Relaxed crystal structures

Pb2OSe (P21/m), relaxed in rev-vdW-DF2:
{"group": "P2_1/m", "cell": {"a": 5.663, "b": 4.005, "c": 9.05, "beta": 89.07}, "sites": [["Pb", "2e", 0.2229, 0.25, 0.3528], ["Pb", "2e", 0.7419, 0.25, 0.0313], ["O", "2e", 0.1262, 0.25, 0.0997], ["Se", "2e", 0.4282, 0.25, 0.6967]]}

PbPdO2 (Imma), relaxed in rev-vdW-DF2:
{"group": "Imma", "cell": {"a": 9.527, "b": 5.497, "c": 4.675}, "sites": [["Pb", "4e", 0, 0.25, 0.7794], ["Pd", "4c", 0.25, 0.25, 0.25], ["O", "8f", 0.35, 0, 0]]}

PbBiO (P21/m), relaxed in rev-vdW-DF2:
{"group": "P2_1/m", "cell": {"a": 7.673, "b": 4.268, "c": 10.352, "beta": 92.52}, "sites": [["Pb", "2e", 0.1341, 0.25, 0.1124], ["Pb", "2e", 0.6292, 0.25, 0.1151], ["O", "2e", 0.3744, 0.25, -0.0147], ["O", "2e", 0.874, 0.25, -0.0098], ["Bi", "2e", 0.9008, 0.25, 0.4232], ["Bi", "2e", 0.5802, 0.25, 0.5887]]}

Pb2BiO2 (P21/m), relaxed in rev-vdW-DF2:
{"group": "P2_1/m", "cell": {"a": 7.694, "b": 4.246, "c": 15.403, "beta": 91.8}, "sites": [["Pb", "2e", 0.1434, 0.25, 0.2417], ["Pb", "2e", 0.6369, 0.25, 0.2405], ["Pb", "2e", 0.8817, 0.75, 0.089], ["Pb", "2e", 0.3793, 0.75, 0.0865], ["O", "2e", 0.3834, 0.25, 0.1548], ["O", "2e", 0.8861, 0.25, 0.1593], ["O", "2e", 0.6344, 0.75, 0.1709], ["O", "2e", 0.1372, 0.75, 0.1728], ["Bi", "2e", 0.9012, 0.25, 0.4485], ["Bi", "2e", 0.5788, 0.25, 0.5598]]}

Pb2BiO2 (P21/c), relaxed in rev-vdW-DF2:
{"group": "P2_1/a", "cell": {"a": 7.661, "b": 4.26, "c": 15.396, "beta": 92.45}, "sites": [["Pb", "4e", 0.3954, 0.2498, 0.2414], ["Pb", "4e", 0.1324, 0.7502, 0.0879], ["O", "4e", 0.1382, 0.2497, 0.1567], ["O", "4e", 0.3896, 0.7499, 0.1725], ["Bi", "4e", 0.6593, -0.0381, 0.4442]]}

Pb2BiO2 (C2/m), relaxed in rev-vdW-DF2:
{"group": "C2/m", "cell": {"a": 31.179, "b": 4.256, "c": 7.673, "beta": 92.49}, "sites": [["Bi", "4i", 0.0258, 0, 0.836], ["Bi", "4i", 0.5293, 0, 0.3445], ["Pb", "4i", 0.1305, 0, 0.1073], ["Pb", "4i", 0.1309, 0, 0.6009], ["Pb", "4i", 0.7071, 0, 0.3669], ["Pb", "4i", 0.7059, 0, 0.8678], ["O", "4i", 0.1735, 0, 0.3611], ["O", "4i", 0.1713, 0, 0.8618], ["O", "4i", 0.6646, 0, 0.1113], ["O", "4i", 0.6649, 0, 0.6088]]}

Pb3Bi2O3 (P21/m), relaxed in rev-vdW-DF2:
{"group": "P2_1/m", "cell": {"a": 8.429, "b": 4.61, "c": 10.519, "beta": 96.41}, "sites": [["Pb", "2e", 0.4445, 0.25, 0.8678], ["Pb", "2e", 0.8576, 0.25, 0.0677], ["Pb", "2e", 0.2595, 0.25, 0.1954], ["O", "2e", 0.7164, 0.25, 0.8698], ["O", "2e", 0.1082, 0.25, 0.0048], ["O", "2e", 0.4777, 0.25, 0.0851], ["Bi", "2e", 0.5881, 0.25, 0.4342], ["Bi", "2e", 0.9384, 0.25, 0.5819]]}

Pb3Bi2O3 (P21/m), relaxed in r2SCAN+rVV10:
{"group": "P2_1/m", "cell": {"a": 8.356, "b": 4.555, "c": 10.497, "beta": 96.63}, "sites": [["Pb", "2e", 0.4443, 0.25, 0.8681], ["Pb", "2e", 0.8583, 0.25, 0.0689], ["Pb", "2e", 0.2594, 0.25, 0.1939], ["O", "2e", 0.7164, 0.25, 0.873], ["O", "2e", 0.1072, 0.25, 0.0051], ["O", "2e", 0.4755, 0.25, 0.0832], ["Bi", "2e", 0.5882, 0.25, 0.4342], ["Bi", "2e", 0.9393, 0.25, 0.5823]]}
